Relaxed surfaces of NaAsTe2 (R-3m)

Miller indices refer to the conventional cell with roughly a = 4.2 Å, c = 22.1 Å. A slab's termination, or an adsorbate's site, needn't be the most stable one. Unless it was free, the lattice is the bulk crystal's, which may come from another functional.

A (10-14) slab (5 As, 5 Na and 10 Te atoms), relaxed in r2SCAN+rVV10:
20
Lattice="4.1738 0 0 0 8.887 0 0 0 27.236" pbc="T T F"
Te 0 5.446 7.398
Na 2.087 3.022 7.534
Te 0 0.644 7.712
As 2.087 7.33 7.775
As 0 0.681 10.438
Te 2.087 7.458 10.407
Na 0 5.027 10.511
Te 2.087 2.596 10.727
Te 0 0.445 13.546
As 2.087 2.483 13.618
Na 2.087 6.927 13.618
Te 0 4.521 13.691
Te 2.087 2.371 16.509
Na 0 8.826 16.725
As 0 4.286 16.798
Te 2.087 6.395 16.829
Te 0 4.322 19.524
As 2.087 6.523 19.461
Na 2.087 1.945 19.702
Te 0 8.408 19.838

A (10-11) slab (8 As, 8 Na and 16 Te atoms), relaxed in r2SCAN+rVV10 with the first 14 atoms held:
32
Lattice="7.8459 0 0 2.2203 8.0469 0 0 0 29.0938" pbc="T T F"
Te 6.204 0.453 11.91
Te 7.314 4.476 11.91
Na 1.11 1.859 12.763
Na 2.22 5.882 12.763
Te 3.862 3.264 13.615
Te 4.972 7.288 13.615
As 5.033 0.776 14.547
As 6.143 4.8 14.547
Te 7.314 2.312 15.478
Te 8.424 6.335 15.478
Na 2.22 3.717 16.331
Na 3.331 7.741 16.331
Te 3.862 1.099 17.184
Te 4.972 5.123 17.184
As 5.458 5.005 7.804
Te 6.183 2.569 8.364
Te 7.367 6.671 8.403
Na 0.145 0.03 9.164
Na 8.896 3.99 9.158
Te 3.885 5.411 9.922
Te 2.703 1.433 10.154
As 5.024 2.837 10.989
As 6.175 7.087 10.981
As 6.152 2.738 18.105
As 7.221 6.535 18.113
Te 8.473 4.143 18.94
Te 7.291 0.165 19.172
Na 2.28 1.585 19.936
Na 3.185 5.545 19.93
Te 4.993 3.007 20.73
Te 6.03 6.951 20.69
As 5.718 0.571 21.29

A (11-26) slab (7 As, 7 Na and 14 Te atoms), relaxed in r2SCAN+rVV10:
28
Lattice="7.2292 0 0 2.4097 8.554 0 0 0 27.8127" pbc="T T F"
Te 7.274 4.903 7.519
Na 2.279 6.693 8.347
As 0.973 2.759 8.585
Te 3.49 3.46 9.005
Te 4.724 8.192 9.507
Na 5.955 5.447 10.222
As 4.397 1.189 10.254
Te 7.171 2.625 11.049
Te 8.482 7.167 11.363
Na 2.474 4.383 11.9
As 3.503 8.545 11.986
Te 3.653 1.578 12.769
Te 4.821 6.297 13.125
Na 6.024 3.463 13.906
As 7.229 7.74 13.906
Te 7.228 0.628 14.688
Te 8.396 5.347 15.044
As 3.726 6.934 15.827
Na 2.346 2.542 15.912
Te 5.976 8.313 16.45
Te 4.878 4.301 16.764
Na 6.094 1.478 17.591
As 7.652 5.737 17.559
Te 2.506 7.287 18.305
Te 1.329 3.465 18.808
As 3.847 4.166 19.228
Na 2.54 0.233 19.466
Te 4.774 2.023 20.294

A (10-17) slab (14 As, 14 Na and 28 Te atoms), relaxed in r2SCAN+rVV10:
56
Lattice="8.3476 0 0 -2.0869 11.2643 0 0 0 31.5918" pbc="T T F"
Na 6.271 11.121 7.554
Te 0.019 9.038 8.155
Te 4.15 9.066 8.154
As 6.215 7.373 8.675
Te 0.016 4.865 8.897
As 2.043 6.577 8.927
Te 4.176 4.987 9.076
Na 2.123 2.835 9.822
Na 6.237 2.829 9.961
Te -0.033 0.514 10.562
Te 4.176 0.451 10.554
As 0.041 9.702 10.818
As 4.235 9.867 10.82
Te 6.264 7.786 11.29
Te 2.028 7.71 11.367
Na -0.018 5.332 12.013
Na 4.179 5.39 12.16
Te 2.072 3.071 12.988
Te 6.288 3.107 13.053
As 4.14 0.985 13.343
As -0.016 1.2 13.519
Te 0.023 10.347 13.791
Te 4.167 10.355 13.784
Na 2.088 8.128 14.672
Na 6.253 8.147 14.689
Te 4.188 5.807 15.33
Te -0.016 5.837 15.355
As 2.143 3.808 15.782
As 6.205 3.872 15.81
Te 0.016 1.843 16.237
Te 4.16 1.874 16.261
Na 0.008 10.798 16.903
Na 4.173 10.817 16.919
Te 2.093 8.589 17.808
Te 6.237 8.598 17.801
As 0.016 6.48 18.073
As 4.207 6.696 18.249
Te 2.059 4.574 18.539
Te 6.276 4.61 18.604
Na 4.169 2.291 19.432
Na 0.018 2.348 19.579
Te 4.233 11.235 20.225
Te -0.003 11.159 20.301
As 2.026 9.078 20.772
As 6.219 9.243 20.774
Te 0.033 7.166 21.03
Te 4.172 7.23 21.037
Na 2.111 4.852 21.631
Na 6.225 4.845 21.77
Te 4.172 2.694 22.516
As 6.305 1.103 22.665
Te -0.016 2.816 22.695
As 2.132 0.307 22.917
Te 2.11 9.879 23.438
Te 6.241 9.907 23.437
Na -0.01 7.824 24.038
